Relaxed point defects in ScSnO2 (R-3m)

Each is one defect in a periodic cell, named by the atoms that it adds and removes. Nearby atoms may have rearranged, and its site needn't be the most stable one. Unless it was free, the lattice is the bulk crystal's, which may come from another functional.

One interstitial He atom (HeO26Sc13Sn13), relaxed in r2SCAN with the lattice free:
53
Lattice="-4.823 -4.641 6.7174 -6.4307 1.8564 -6.7174 1.6077 -6.4973 -6.7174" pbc="T T T"
Sn -4.833 -2.804 -10.089
Sn -6.52 -5.521 -9.959
Sn -3.129 -5.516 -9.959
O -6.444 -5.579 -7.784
O -3.217 -5.552 -7.784
O -4.805 -2.8 -7.809
Sc -4.822 -0.928 -6.757
Sc -8.053 -6.505 -6.719
Sc -4.823 -6.497 -6.708
Sc -1.592 -6.501 -6.732
Sc -6.435 -3.698 -6.732
Sc -3.215 -3.696 -6.719
O -6.432 -1.909 -5.768
O -6.424 -7.421 -5.69
O -3.223 -7.422 -5.69
O -8.044 -4.646 -5.694
O -4.822 -4.649 -5.69
O -1.609 -4.634 -5.694
O -3.218 -1.849 -5.701
He -6.431 0 -4.837
Sn -6.431 -7.415 -3.371
Sn -3.225 -7.431 -3.371
Sn -8.044 -4.667 -3.38
Sn -4.813 -4.646 -3.371
Sn -1.628 -4.623 -3.38
Sn -3.227 -1.838 -3.372
Sn -6.428 -1.957 -3.242
O -4.825 -10.188 -1.096
O -6.431 -7.423 -1.074
O -3.218 -7.427 -1.074
O -8.019 -4.65 -1.096
O -1.626 -4.653 -1.096
O -4.82 -4.642 -1.074
O -6.415 -1.863 -1.067
O -3.238 -1.864 -1.091
O 0 -1.856 -1.092
O -9.641 -1.833 -1.091
Sc -4.827 -8.354 -0.025
Sc -6.43 -5.566 -0.025
Sc -3.213 -5.572 -0.025
Sc -8.049 -2.796 -0.015
Sc -4.809 -2.793 -0.001
Sc -1.608 -2.785 -0.04
O -9.6 -3.687 0.949
O -1.653 -0.901 0.949
O -3.22 -9.288 1.017
O -4.823 -6.497 1.027
O -6.424 -3.715 1.023
O -3.208 -3.714 1.017
Sn -4.823 -6.497 3.324
Sn -6.405 -3.704 3.338
Sn -3.194 -3.712 3.345
Sc -4.823 -4.64 6.677
